Relaxed point defects in Al2Zn3AgLiMgO8 (P1)

Each is one defect in a periodic cell, named by the atoms that it adds and removes. Nearby atoms may have rearranged, and its site needn't be the most stable one. Unless it was free, the lattice is the bulk crystal's, which may come from another functional.

Mg in place of one O atom (Ag4Al8Li4Mg5O31Zn12, charge -2), loosely relaxed in r2SCAN:
64
Lattice="-6.5498 5.4248 -5.1928 -6.582 -5.4248 5.1991 6.5498 5.485 5.1987" pbc="T T T"
O -5.62 4.447 -3.203
Zn -7.365 3.64 -2.622
Mg -4.131 3.447 -2.272
O -2.681 2.126 -1.232
O -9.073 1.246 -0.925
O -2.429 6.63 -0.945
O -12.339 0.611 -0.578
O -7.252 3.673 -0.606
O -4.575 3.6 -0.369
O -0.55 9.162 -0.315
Zn -7.351 1.744 -0.145
Zn -4.095 7.18 -0.094
Zn -0.761 7.254 -0.074
Zn -10.755 1.73 -0.032
Zn -4.148 1.67 0.025
Zn -1.045 1.676 -0.048
Ag -2.436 4.461 0.043
Al -5.903 4.569 0.133
O -7.564 1.094 1.726
O -5.718 -1.179 1.768
O 0.796 4.382 1.781
O -5.664 4.772 1.883
O -3.83 7.285 1.871
O 2.342 7.276 1.872
O -10.553 1.664 1.962
O -4.007 1.742 2.016
O -1.009 1.75 1.967
O -0.944 7.184 1.958
O -2.468 -0.763 2.229
Zn -7.702 2.979 2.284
O -2.498 4.679 2.343
O -9.158 -0.963 2.376
Li -5.795 0.7 2.538
Al -9.113 0.767 2.538
Li 0.768 6.262 2.506
Zn -7.42 -1.892 2.642
Mg -4.045 -1.809 2.616
Li 0.771 0.869 2.621
Al -2.493 0.965 2.57
Zn -0.829 3.617 2.588
Mg 2.467 3.614 2.56
Mg -4.194 3.655 2.577
Al -2.436 6.432 2.551
O -2.5 1.244 4.303
O -4.45 3.59 4.532
O 2.148 3.576 4.484
O -7.023 -1.94 4.562
O -4.318 -1.833 4.553
O -5.812 0.662 4.565
O -0.576 3.594 4.555
O 0.779 6.136 4.571
O 0.764 0.786 4.653
Ag 3.983 4.966 4.97
Zn -4.21 1.713 5.126
Al -5.716 -0.986 5.207
Zn -0.881 1.765 5.205
Al 0.804 4.471 5.193
Ag -2.525 4.543 5.261
Al -5.654 4.484 5.443
Ag -2.544 -0.782 5.916
O -0.985 1.642 7.215
Li 1.01 1.228 7.375
Al -2.743 1.125 7.731
Mg -0.495 -0.337 8.464

Mg in place of one O atom (Ag4Al8Li4Mg5O31Zn12, charge +3, atomic moments summing to 0.7 μB), loosely relaxed in r2SCAN:
64
Lattice="-6.5498 5.4248 -5.1928 -6.582 -5.4248 5.1991 6.5498 5.485 5.1987" pbc="T T T"
O -5.722 4.48 -3.355
Zn -7.331 3.627 -2.695
Mg -4.16 3.668 -2.529
O -9.057 1.316 -0.812
O -2.501 1.282 -0.822
O -2.478 6.775 -0.824
O -5.796 0.723 -0.567
O -4.545 3.568 -0.628
O -7.368 3.741 -0.49
Zn -10.752 1.799 0.004
Zn -7.354 1.769 -0.009
Zn -4.222 1.753 0.036
Zn -0.772 1.774 0.016
Ag -2.51 4.486 0.006
Al -5.848 4.503 0.063
Zn -4.186 7.121 0.065
Zn -0.815 7.08 0.135
O -5.812 -0.997 1.78
O -5.732 4.407 1.843
O 0.776 4.482 1.752
O -10.524 1.771 1.981
O -7.531 1.76 2.005
O -3.976 1.781 2
O -0.998 1.763 1.986
O -3.984 7.185 2.012
O -0.976 7.231 2.068
O -2.451 4.764 2.306
O -2.515 -0.783 2.391
O -9.082 -0.735 2.389
Mg -4.218 -1.859 2.471
Al -2.488 1.007 2.549
Zn -0.861 3.685 2.537
Zn -7.407 -1.76 2.604
Li -5.692 0.732 2.564
Li 0.735 0.832 2.612
Al -9.049 1.015 2.647
Mg -4.013 3.693 2.558
Li 0.78 6.337 2.592
Mg 2.047 3.446 2.723
Al -2.484 6.486 2.654
Zn -6.608 3.13 2.993
Mg -2.558 -0.874 4.424
O -2.517 1.092 4.365
O -7.08 -1.837 4.535
O -4.296 -1.705 4.53
O -4.464 3.629 4.47
O -0.612 3.62 4.498
O -5.77 -4.687 4.646
O -5.777 0.777 4.603
O 2.074 3.604 4.642
O 0.748 0.739 4.663
Ag 4.07 4.429 4.67
O -7.088 3.582 4.773
Al -5.75 -0.9 5.18
Zn -4.186 1.826 5.195
Zn -0.835 1.809 5.18
Al 0.696 4.544 5.221
Al -5.713 4.582 5.283
Ag -2.521 4.593 5.298
Ag -2.049 -1.21 7.055
O -1.01 1.808 7.164
O -4.017 1.862 7.17
Li 0.765 0.881 7.807
Al -2.526 1.264 7.835

Mg in place of one Ag atom (Ag3Al8Li4Mg5O32Zn12, charge +1), loosely relaxed in r2SCAN:
64
Lattice="-6.5498 5.4248 -5.1928 -6.582 -5.4248 5.1991 6.5498 5.485 5.1987" pbc="T T T"
O -5.73 4.388 -3.412
Zn -7.323 3.592 -2.578
Mg -4.118 3.578 -2.581
O -2.455 1.143 -0.902
O -9.024 1.327 -0.863
O -2.461 6.691 -0.824
O -4.484 3.527 -0.655
O -5.755 0.709 -0.552
O -7.29 3.707 -0.528
Zn -10.717 1.734 0.034
Zn -7.329 1.741 0.019
Zn -4.116 1.702 0.021
Zn -0.797 1.702 0.01
Ag -2.453 4.443 0.036
Al -5.782 4.486 0.03
Zn -4.154 7.207 0.013
Zn -0.771 7.207 0.002
O -5.734 -1.033 1.782
O -5.736 4.44 1.798
O 0.822 4.436 1.795
O -7.55 1.745 1.989
O -3.918 1.736 2.017
O -0.999 1.72 2.009
O -10.497 1.753 1.992
O -3.959 7.214 1.991
O -0.966 7.209 1.987
O -2.481 4.702 2.346
O -9.047 -0.781 2.386
O -2.487 -0.813 2.481
Mg -4.163 -1.85 2.646
Zn -7.367 -1.832 2.584
Li -5.768 0.849 2.572
Li 0.811 0.852 2.573
Al -9.028 0.977 2.636
Zn -7.377 3.648 2.571
Mg -4.126 3.631 2.6
Zn -0.808 3.645 2.576
Mg 2.451 3.635 2.574
Li 0.804 6.307 2.576
Al -2.466 6.456 2.603
Al -2.464 0.952 2.665
O -7.025 -1.901 4.536
O -2.471 1.032 4.465
O -7.135 3.638 4.521
O -4.405 3.601 4.542
O -0.569 3.609 4.543
O 2.163 3.635 4.511
O -5.74 -4.718 4.644
O -5.763 0.727 4.632
O 0.808 0.725 4.623
O -4.226 -1.717 4.664
Mg -2.48 -0.881 5.077
Al -5.732 -0.937 5.227
Zn -4.183 1.784 5.215
Zn -0.765 1.79 5.202
Al -5.762 4.508 5.205
Al 0.799 4.509 5.201
Ag -2.483 4.616 5.281
Ag 4.082 4.498 5.364
O -2.496 -0.735 7.152
O -3.966 1.773 7.175
O -0.982 1.761 7.167
Al -2.477 0.981 7.736
Li 0.794 0.879 7.77

Zn in place of one O atom (Ag4Al8Li4Mg4O31Zn13, charge +2), loosely relaxed in r2SCAN:
64
Lattice="-6.5498 5.4248 -5.1928 -6.582 -5.4248 5.1991 6.5498 5.485 5.1987" pbc="T T T"
O -5.721 4.24 -3.523
Li -5.729 6.059 -3.539
O -4.039 7.23 -3.127
Zn -7.355 3.628 -2.593
Mg -4.111 3.62 -2.6
O -2.446 1.232 -0.884
O -8.984 1.232 -0.794
O -2.438 6.721 -0.83
O -4.437 3.644 -0.668
O -5.725 0.754 -0.604
O -7.185 3.741 -0.624
O -12.257 0.702 -0.367
Zn -0.774 1.777 -0.058
Zn -7.299 1.84 -0.012
Zn -4.135 1.796 -0.001
Zn -10.633 1.855 0.004
Ag -2.396 4.452 -0.035
Al -5.763 4.605 -0.024
Zn -0.738 7.203 0.009
Zn -3.989 7.228 0.17
O -5.701 -0.979 1.712
O 0.879 4.317 1.844
O -5.752 4.532 1.755
O -3.817 1.808 1.946
O -7.576 1.773 1.955
O -0.801 1.813 2.039
O -0.972 7.212 1.99
O -3.944 7.339 2.083
O -2.409 -0.702 2.219
O -9.054 -0.713 2.333
O -2.598 4.812 2.277
Zn -0.976 3.883 2.401
Zn -7.416 3.696 2.483
Mg -4.161 3.658 2.523
Zn 2.865 3.96 2.53
Zn -7.331 -1.69 2.584
Mg -4.074 -1.677 2.641
Li -5.761 0.899 2.576
Al -9.058 1.041 2.625
Al -2.36 1.018 2.606
Li 0.835 6.381 2.561
Al -2.47 6.531 2.658
Mg 0.897 2.379 3.261
O -2.425 1.174 4.368
O -7.089 3.587 4.405
O -0.434 3.554 4.366
O 2.135 3.579 4.38
O -6.991 -1.837 4.533
O -4.344 3.589 4.452
O -4.228 -1.718 4.596
O -5.73 0.731 4.677
O 0.854 0.906 4.661
Al -5.724 4.418 5.104
Al 0.83 4.567 5.143
Zn -4.126 1.775 5.164
Ag 4.128 4.51 5.152
Al -5.654 -0.936 5.251
Zn -0.871 1.821 5.302
Ag -2.406 4.492 5.25
Ag -2.391 -0.775 5.801
O -3.949 1.818 7.155
O -0.947 1.858 7.234
Li 0.829 0.96 7.753
Al -2.464 1.116 7.766

Zn in place of one O atom (Ag4Al8Li4Mg4O31Zn13, charge +4), loosely relaxed in r2SCAN:
64
Lattice="-6.5498 5.4248 -5.1928 -6.582 -5.4248 5.1991 6.5498 5.485 5.1987" pbc="T T T"
O -5.719 4.411 -3.334
Zn -7.375 3.648 -2.513
Mg -4.05 3.642 -2.547
O -2.382 1.105 -0.829
O -2.128 6.98 -0.838
O -9.069 1.11 -0.611
O -4.322 3.599 -0.641
O -5.669 0.688 -0.459
O -7.11 3.637 -0.517
Zn -7.286 1.695 -0.154
Zn -4.045 1.74 -0.046
Zn -0.766 1.793 0.01
Al -5.652 4.55 -0.04
Zn -10.7 1.844 0.133
Zn -4.058 7.236 0.051
Ag -2.435 4.415 0.231
Zn -0.943 6.471 0.621
O -5.724 4.517 1.735
O -5.711 -1.085 1.769
Zn -7.509 3.851 1.79
O 0.814 4.459 1.783
Li -5.596 0.761 1.937
O -3.957 1.764 1.93
O -7.438 1.825 1.992
O -0.943 1.765 1.964
O -3.884 7.196 2.02
O -10.478 1.792 2.079
O -2.432 -0.73 2.246
O -9.012 -0.696 2.346
O -0.98 7.144 2.355
Al -2.456 1.041 2.549
O -2.564 4.648 2.5
Zn -7.343 -1.814 2.559
Mg -4.087 -1.826 2.562
Al -8.981 1.044 2.622
Li 0.827 0.962 2.634
Mg -4.228 3.594 2.59
Zn -0.794 3.631 2.611
Mg 2.418 3.657 2.65
Li 0.916 6.297 2.713
Al -2.556 6.388 2.845
Zn -6.706 2.216 3.754
O -2.526 1.494 4.284
O -5.243 3.362 4.365
O -7.157 -1.795 4.532
O -4.396 -1.834 4.509
O -0.507 3.62 4.536
O -5.719 -4.655 4.635
O 0.905 0.793 4.604
O 2.295 3.644 4.599
O -5.848 0.744 4.779
Ag -2.582 -0.664 5.09
Ag 4.414 4.398 5.124
Al -5.748 -0.994 5.207
Zn -0.74 1.78 5.182
Al 0.869 4.459 5.205
Zn -4.165 1.754 5.297
Ag -2.525 4.341 5.289
Al -5.688 4.713 5.368
O -0.98 1.775 7.149
O -3.937 1.838 7.218
O -2.535 -0.715 7.504
Li 0.803 0.945 7.74
Al -2.449 1.036 7.806

Zn in place of one O atom (Ag4Al8Li4Mg4O31Zn13, charge -2), loosely relaxed in r2SCAN:
64
Lattice="-6.5498 5.4248 -5.1928 -6.582 -5.4248 5.1991 6.5498 5.485 5.1987" pbc="T T T"
O -5.553 4.595 -3.225
Zn -7.389 3.677 -2.821
Mg -4.034 3.617 -2.567
O -2.332 7.007 -1.082
O -2.432 1.079 -0.837
O -9.154 1.358 -0.799
O -7.022 3.67 -0.799
O -4.332 3.53 -0.662
O -5.647 0.671 -0.584
Zn -7.315 1.774 -0.332
Al -5.667 4.542 -0.11
Zn -4.073 1.699 -0.004
Zn -0.799 1.685 0.028
Zn -10.79 1.854 0.03
Zn -3.969 7.16 0.022
Ag -2.545 4.442 0.237
Zn -1.201 6.388 0.505
O -7.576 1.629 1.607
O -5.696 4.586 1.643
O -5.721 -1.01 1.76
O 0.875 4.385 1.835
O -10.539 1.79 1.966
O -3.99 1.788 1.975
O -0.999 1.783 1.99
O -3.978 7.233 2.021
Li -5.801 0.891 2.12
O -9.008 -0.747 2.318
Zn -7.352 3.636 2.296
O -0.952 7.124 2.344
O -2.554 -0.681 2.437
Al -9 1.029 2.457
Zn -7.336 -1.798 2.571
Mg -4.122 -1.799 2.611
Li 0.85 0.98 2.622
Al -2.497 1.052 2.618
Zn -0.895 3.727 2.56
Li 0.861 6.279 2.624
Mg -4.336 3.614 2.714
Mg 2.506 3.615 2.687
Al -2.571 6.356 2.712
O -2.658 4.584 2.918
Zn -6.618 2.54 4.133
O -2.475 1.444 4.345
O -7.091 -1.95 4.497
O -4.462 -1.738 4.538
O -0.393 3.586 4.502
O -5.744 -4.714 4.622
O 0.906 0.813 4.576
O -4.714 3.516 4.699
O 2.396 3.689 4.654
O -5.842 0.791 4.827
Ag -2.425 -0.878 5.126
Ag 4.769 4.153 5.093
Zn -0.722 1.787 5.18
Al 0.93 4.486 5.19
Al -5.847 -0.958 5.261
Zn -4.107 1.727 5.322
Ag -2.472 4.537 5.264
Al -5.871 4.639 5.448
O -0.988 1.778 7.16
O -3.923 1.794 7.257
O -2.495 -0.727 7.408
Li 0.8 0.911 7.752
Al -2.44 0.984 7.815

Zn in place of one O atom (Ag4Al8Li4Mg4O31Zn13, charge -4), loosely relaxed in r2SCAN:
64
Lattice="-6.5498 5.4248 -5.1928 -6.582 -5.4248 5.1991 6.5498 5.485 5.1987" pbc="T T T"
O -5.235 4.586 -3.228
Zn -7.259 3.599 -2.992
Mg -3.861 3.483 -2.382
O -2.558 1.866 -1.229
O -6.945 3.497 -0.907
O -8.941 1.25 -0.838
O -2.479 6.432 -0.809
O -5.707 0.644 -0.566
O -11.902 0.798 -0.621
O -4.321 3.694 -0.488
Zn -1.122 9.601 -0.257
Zn -0.894 1.216 -0.068
Zn -7.26 1.778 -0.056
Zn -4.115 1.819 0.004
Al -5.791 4.493 -0.046
Zn -4.079 7.159 0.023
Zn -0.836 7.294 0.025
Zn -10.527 1.898 0.087
Ag -2.199 4.33 0.17
O -5.827 4.409 1.72
O -5.726 -1.116 1.783
O 0.837 4.384 1.795
O -7.483 1.674 1.918
O -4.011 1.741 2.011
O -0.973 1.737 2.003
O -10.355 1.8 2.038
O -0.904 6.912 2.043
O -3.9 7.169 1.999
O -8.866 -0.826 2.353
O -2.595 4.615 2.431
Li 0.827 6.251 2.545
Mg -4.053 -1.861 2.636
Li -5.789 0.786 2.563
Al -8.935 0.92 2.637
Li 0.923 0.911 2.648
Al -2.474 0.976 2.597
Mg -4.262 3.609 2.601
Zn -0.836 3.618 2.577
Mg 2.48 3.642 2.622
Al -2.447 6.362 2.649
Zn -7.302 -1.979 2.692
O -2.419 -0.78 2.734
Zn -7.428 3.619 2.694
O -2.556 1.479 4.294
O 1.837 3.375 4.409
O -4.574 3.574 4.509
O -6.968 -2.112 4.599
O -4.331 -1.752 4.571
O -5.859 0.635 4.584
O 0.782 0.745 4.627
O -0.735 3.695 4.566
Ag -2.245 -0.837 5.129
Zn -4.304 1.745 5.136
Zn -0.815 1.786 5.106
Al -5.766 -1.016 5.224
Al 0.698 4.448 5.204
Ag -2.681 4.562 5.298
Al -5.519 4.748 5.43
Ag 3.294 4.964 5.458
O -0.959 1.703 7.068
O -4.038 1.767 7.06
O -2.594 -0.676 7.302
Al -2.514 1.038 7.664
Li 0.792 0.813 7.808

Zn in place of one O atom (Ag4Al8Li4Mg4O31Zn13, charge +3, atomic moments summing to 0.7 μB), relaxed in r2SCAN:
64
Lattice="-6.5498 5.4248 -5.1928 -6.582 -5.4248 5.1991 6.5498 5.485 5.1987" pbc="T T T"
O -5.72 4.432 -3.34
Mg -4.064 3.656 -2.579
Zn -7.376 3.655 -2.539
O -2.398 1.054 -0.818
O -2.301 6.775 -0.801
O -4.337 3.578 -0.662
O -9.061 1.134 -0.606
O -5.686 0.697 -0.477
O -7.114 3.625 -0.527
Zn -7.288 1.703 -0.098
Zn -4.053 1.721 -0.035
Zn -0.777 1.786 -0.01
Al -5.662 4.53 -0.043
Zn -10.731 1.82 0.12
Zn -4.095 7.233 0.058
Ag -2.459 4.437 0.207
Zn -0.974 6.542 0.576
O -5.714 4.5 1.736
O -5.71 -1.066 1.781
O 0.816 4.48 1.765
O -3.951 1.763 1.936
Zn -7.512 3.874 1.872
O -0.941 1.773 1.951
O -3.894 7.19 2.039
Li -5.627 0.78 2.141
O -10.473 1.808 2.07
O -7.434 1.846 2.091
O -2.439 -0.732 2.229
O -9.009 -0.707 2.301
O -0.98 7.143 2.341
Al -2.446 1.026 2.533
O -2.528 4.66 2.493
Zn -7.349 -1.808 2.551
Mg -4.077 -1.821 2.551
Li 0.827 0.935 2.61
Al -8.992 1.024 2.629
Mg -4.183 3.603 2.584
Zn -0.781 3.634 2.602
Mg 2.407 3.664 2.657
Li 0.894 6.318 2.704
Al -2.546 6.396 2.853
Zn -6.729 2.454 3.883
O -2.497 1.464 4.273
O -4.997 3.411 4.409
O -7.162 -1.798 4.525
O -4.423 -1.833 4.496
O -0.445 3.607 4.527
O -5.734 -4.671 4.641
O 0.883 0.777 4.606
O 2.358 3.681 4.628
O -5.873 0.787 4.726
Ag 4.641 4.238 4.995
Ag -2.588 -0.698 5.075
Al -5.765 -0.963 5.186
Zn -0.743 1.779 5.186
Ag -2.517 4.31 5.24
Al 0.905 4.481 5.219
Zn -4.14 1.756 5.285
Al -5.843 4.657 5.332
O -3.945 1.842 7.218
O -0.986 1.771 7.159
O -2.579 -0.69 7.437
Li 0.812 0.941 7.77
Al -2.466 1.042 7.814

Zn in place of one O atom (Ag4Al8Li4Mg4O31Zn13, charge -3, atomic moments summing to 0.6 μB), loosely relaxed in r2SCAN:
64
Lattice="-6.5498 5.4248 -5.1928 -6.582 -5.4248 5.1991 6.5498 5.485 5.1987" pbc="T T T"
O -5.262 4.553 -3.2
Zn -7.261 3.597 -2.986
Mg -3.851 3.475 -2.365
O -2.601 1.883 -1.24
O -6.96 3.522 -0.908
O -8.992 1.223 -0.827
O -2.441 6.514 -0.804
O -5.696 0.668 -0.551
O -12.067 0.738 -0.543
O -4.319 3.733 -0.479
Zn -1.102 9.508 -0.324
Zn -7.293 1.784 -0.082
Al -5.796 4.525 -0.059
Zn -0.946 1.279 -0.043
Zn -4.148 1.864 0.005
Zn -4.081 7.16 0.026
Zn -10.602 1.813 0.099
Ag -2.198 4.387 0.148
Zn -0.744 7.217 0.051
O -5.829 4.435 1.708
O -5.715 -1.102 1.792
O 0.833 4.38 1.807
O -7.497 1.687 1.891
O -3.996 1.736 1.996
O -0.961 1.725 2.007
O -3.913 7.168 2.005
O -10.39 1.788 2.054
O -0.916 6.945 2.065
O -8.873 -0.806 2.372
O -2.585 4.615 2.419
O -2.472 -0.792 2.638
Li -5.79 0.79 2.553
Al -8.938 0.943 2.639
Li 0.916 0.904 2.632
Al -2.467 0.973 2.598
Zn -7.435 3.624 2.617
Mg -4.259 3.614 2.571
Zn -0.843 3.615 2.564
Mg 2.475 3.641 2.626
Li 0.832 6.258 2.551
Zn -7.306 -1.965 2.689
Mg -4.088 -1.879 2.661
Al -2.459 6.36 2.651
O -2.531 1.432 4.3
O 1.993 3.496 4.501
O -4.514 3.57 4.493
O -0.661 3.675 4.544
O -6.987 -2.117 4.604
O -4.341 -1.82 4.592
O -5.821 0.6 4.576
O 0.8 0.781 4.612
Ag -2.267 -0.877 5.117
Zn -4.276 1.727 5.125
Zn -0.807 1.787 5.121
Al -5.761 -1.046 5.235
Al 0.724 4.476 5.22
Ag -2.615 4.528 5.315
Ag 3.405 5.056 5.425
Al -5.493 4.651 5.466
O -4.052 1.777 7.045
O -0.967 1.712 7.079
O -2.617 -0.665 7.298
Al -2.534 1.049 7.652
Li 0.757 0.803 7.816

Zn in place of one Ag atom (Ag3Al8Li4Mg4O32Zn13, charge +1), relaxed in r2SCAN:
64
Lattice="-6.5498 5.4248 -5.1928 -6.582 -5.4248 5.1991 6.5498 5.485 5.1987" pbc="T T T"
O -5.732 4.372 -3.421
Zn -7.341 3.585 -2.601
Mg -4.124 3.56 -2.592
O -2.454 1.163 -0.912
O -9.023 1.294 -0.881
O -2.458 6.666 -0.83
O -4.508 3.506 -0.67
O -12.285 0.692 -0.556
O -5.76 0.69 -0.559
O -7.306 3.695 -0.543
Zn -10.703 1.715 0.023
Zn -7.339 1.723 0.005
Zn -4.124 1.685 0.015
Zn -0.788 1.692 0.004
Ag -2.454 4.399 0.011
Al -5.792 4.477 0.022
Zn -4.15 7.187 0.003
Zn -0.768 7.186 -0.005
O -5.728 -1.053 1.774
O -5.741 4.425 1.788
O 0.827 4.423 1.785
O -10.498 1.731 1.982
O -7.55 1.722 1.976
O -3.918 1.726 2.006
O -0.995 1.713 1.999
O -3.956 7.2 1.98
O -0.961 7.194 1.978
O -2.479 4.685 2.318
O -9.047 -0.802 2.386
O -2.48 -0.819 2.382
Mg -4.137 -1.856 2.628
Zn -7.361 -1.848 2.577
Li -5.763 0.831 2.562
Li 0.812 0.836 2.563
Al -2.461 0.93 2.637
Al -9.028 0.957 2.629
Zn -7.367 3.616 2.568
Mg -4.124 3.619 2.587
Zn -0.807 3.633 2.569
Mg 2.447 3.61 2.563
Li 0.804 6.293 2.565
Al -2.463 6.437 2.584
O -2.472 1.005 4.441
O -6.998 -1.916 4.524
O -7.121 3.612 4.513
O -4.397 3.589 4.53
O -0.579 3.591 4.538
O 2.145 3.606 4.492
O -5.757 0.715 4.615
O 0.808 0.709 4.61
O -4.208 -1.728 4.652
Zn -2.476 -0.898 5.137
Al -5.718 -0.941 5.22
Zn -4.179 1.77 5.198
Zn -0.766 1.766 5.185
Al -5.756 4.492 5.197
Al 0.793 4.489 5.193
Ag 4.074 4.483 5.285
Ag -2.484 4.606 5.282
O -2.491 -0.751 7.198
O -0.98 1.748 7.151
O -3.965 1.758 7.158
Al -2.475 0.982 7.731
Li 0.795 0.868 7.755

Zn in place of one Al atom (Ag4Al7Li4Mg4O32Zn13, charge -1), relaxed in r2SCAN:
64
Lattice="-6.5498 5.4248 -5.1928 -6.582 -5.4248 5.1991 6.5498 5.485 5.1987" pbc="T T T"
O -5.716 4.39 -3.419
O -4.119 7.224 -3.251
Mg -4.13 3.547 -2.577
Zn -7.348 3.609 -2.614
O -9.024 1.302 -0.864
O -2.456 1.264 -0.849
O -7.112 3.609 -0.662
O -2.463 6.701 -0.7
O -5.741 0.683 -0.592
O -4.432 3.544 -0.646
Zn -4.155 1.713 0.019
Zn -0.757 1.715 0.01
Zn -10.724 1.751 0.021
Zn -7.328 1.756 0.006
Al -5.752 4.483 0.018
Ag -2.469 4.509 0.022
Zn -4.161 7.188 0.021
Zn -0.762 7.189 0.003
O -5.728 -1.032 1.78
O -5.715 4.462 1.788
O 0.818 4.458 1.79
O -7.35 1.8 1.942
O -3.932 1.749 1.984
O -0.976 1.736 1.982
O -3.957 7.208 2.006
O -0.956 7.197 2.001
O -9.034 -0.984 2.349
O -2.478 -0.764 2.359
O -2.476 4.694 2.371
Zn -7.34 -1.857 2.604
Mg -4.122 -1.831 2.605
Li -5.762 0.855 2.571
Li 0.822 0.862 2.561
Zn -9.028 0.964 2.57
Al -2.459 0.985 2.617
Zn -7.347 3.627 2.598
Mg -4.12 3.626 2.603
Zn -0.801 3.641 2.586
Mg 2.42 3.613 2.619
Li 0.801 6.297 2.574
Al -2.461 6.45 2.604
O -2.474 1.28 4.351
O -4.412 -1.823 4.526
O -4.409 3.596 4.534
O -0.573 3.608 4.548
O 2.13 3.609 4.55
O -5.76 -4.744 4.6
O -7.091 -1.875 4.568
O -5.748 0.725 4.633
O 0.796 0.725 4.625
O -7.111 3.616 4.561
Al -5.758 -0.942 5.217
Zn -4.161 1.767 5.217
Zn -0.789 1.77 5.206
Al -5.749 4.505 5.206
Al 0.782 4.507 5.208
Ag -2.487 -0.92 5.307
Ag 4.077 4.53 5.261
Ag -2.493 4.65 5.312
O -3.972 1.733 7.185
O -0.97 1.714 7.178
O -2.498 -0.753 7.59
Li 0.801 0.871 7.768
Al -2.475 1.002 7.818

Al in place of one O atom (Ag4Al9Li4Mg4O31Zn12, charge +1), loosely relaxed in r2SCAN:
64
Lattice="-6.5498 5.4248 -5.1928 -6.582 -5.4248 5.1991 6.5498 5.485 5.1987" pbc="T T T"
O -5.712 4.455 -3.312
Mg -4.049 3.636 -2.625
Zn -7.211 3.975 -2.115
O -2.427 1.126 -0.989
O -2.121 6.698 -0.816
O -4.29 3.525 -0.712
O -9.046 1.05 -0.604
O -5.53 6.119 -0.586
O -12.28 0.628 -0.521
Zn -7.229 1.634 -0.282
O -6.989 3.564 -0.207
Zn -4.073 1.659 -0.116
Zn -4.003 7.189 -0.074
Zn -0.824 1.707 -0.02
Zn -10.738 1.708 0.114
Al -5.473 4.503 0.101
Ag -2.404 4.532 0.172
Zn -1.793 8.376 1.151
O -5.658 -1.119 1.751
O -3.991 1.634 1.805
O 0.784 4.444 1.766
O -0.961 1.713 1.939
Zn -7.37 3.797 1.878
O -5.528 4.512 1.857
O -3.543 7.391 1.907
O -10.427 1.769 2.07
Li -5.606 0.717 2.243
O -8.969 -0.738 2.26
O -7.347 1.822 2.333
O -2.409 -0.754 2.37
O -2.503 4.675 2.442
Zn -7.316 -1.856 2.536
Mg 2.413 3.654 2.544
O -0.889 7.311 2.522
Li 0.865 0.931 2.606
Al -8.958 0.975 2.622
Al -2.496 1.077 2.612
Zn -0.821 3.592 2.632
Li 0.835 6.314 2.552
Mg -4.087 -1.774 2.693
Mg -4.116 3.426 2.776
Al -2.399 6.371 2.833
O -2.833 2.302 3.962
Al -6.986 1.976 4.169
O -5.531 3.146 4.392
O -7.129 -1.922 4.495
O -5.88 0.619 4.513
O -0.351 3.417 4.524
O 2.396 3.63 4.516
Ag 4.652 4.404 4.523
O -4.372 -1.869 4.63
O 0.872 6.054 4.613
Ag -2.55 -0.391 4.995
Zn -0.855 1.58 5.102
Al -5.815 -1.011 5.198
Zn -4.217 1.644 5.179
Ag -2.482 4.204 5.236
Al 0.947 4.375 5.178
Al -6.094 4.526 5.356
O -3.981 1.831 7.123
O -0.929 1.757 7.139
O -2.508 -0.744 7.424
Al -2.469 1.039 7.64
Li 0.685 0.807 7.871

Al in place of one O atom (Ag4Al9Li4Mg4O31Zn12, charge +3), loosely relaxed in r2SCAN:
64
Lattice="-6.5498 5.4248 -5.1928 -6.582 -5.4248 5.1991 6.5498 5.485 5.1987" pbc="T T T"
O -5.694 4.424 -3.342
Mg -4.036 3.657 -2.602
Zn -7.269 3.825 -2.333
O -2.416 1.119 -0.912
O -2.073 6.698 -0.789
O -4.32 3.61 -0.687
O -9.05 1.081 -0.576
O -5.661 6.187 -0.618
O -12.288 0.618 -0.542
O -5.627 0.685 -0.467
Zn -7.233 1.695 -0.344
O -7.099 3.65 -0.345
Zn -4.098 7.212 -0.1
Zn -0.772 1.742 -0.02
Zn -4.027 1.78 -0.049
Al -5.597 4.549 0.025
Zn -10.755 1.693 0.139
Ag -2.441 4.586 0.248
Zn -1.735 7.947 0.945
O -5.653 -1.136 1.742
O 0.827 4.452 1.743
O -5.649 4.568 1.786
O -0.923 1.739 1.944
O -3.924 1.757 1.913
Zn -7.43 3.803 1.871
O -3.536 7.302 1.852
Li -5.558 0.738 2.064
O -10.408 1.777 2.095
O -8.965 -0.725 2.262
O -7.313 1.851 2.312
O -2.428 -0.713 2.508
O -0.888 7.173 2.51
Zn -7.309 -1.817 2.563
Mg -4.055 -1.827 2.625
Li 0.857 0.918 2.566
Al -8.929 0.99 2.624
Al -2.438 1.06 2.575
Zn -0.773 3.624 2.562
Mg 2.441 3.666 2.559
O -2.566 4.587 2.583
Li 0.882 6.294 2.55
Mg -4.249 3.541 2.677
Al -2.441 6.313 2.884
Al -6.887 1.952 4.094
O -2.517 1.6 4.283
O -5.445 3.166 4.327
O -4.473 -1.957 4.538
O -7.2 -1.862 4.523
O -5.787 0.646 4.53
O -0.397 3.596 4.483
O 2.384 3.658 4.529
Ag 4.593 4.461 4.767
Ag -2.704 -0.644 5.07
Al -5.818 -1.007 5.172
Zn -4.218 1.717 5.231
Zn -0.731 1.793 5.165
Ag -2.488 4.236 5.233
Al 0.951 4.458 5.177
Al -6.081 4.516 5.334
O -3.946 1.849 7.142
O -0.959 1.769 7.127
O -2.513 -0.691 7.38
Al -2.466 1.058 7.724
Li 0.654 0.846 7.859
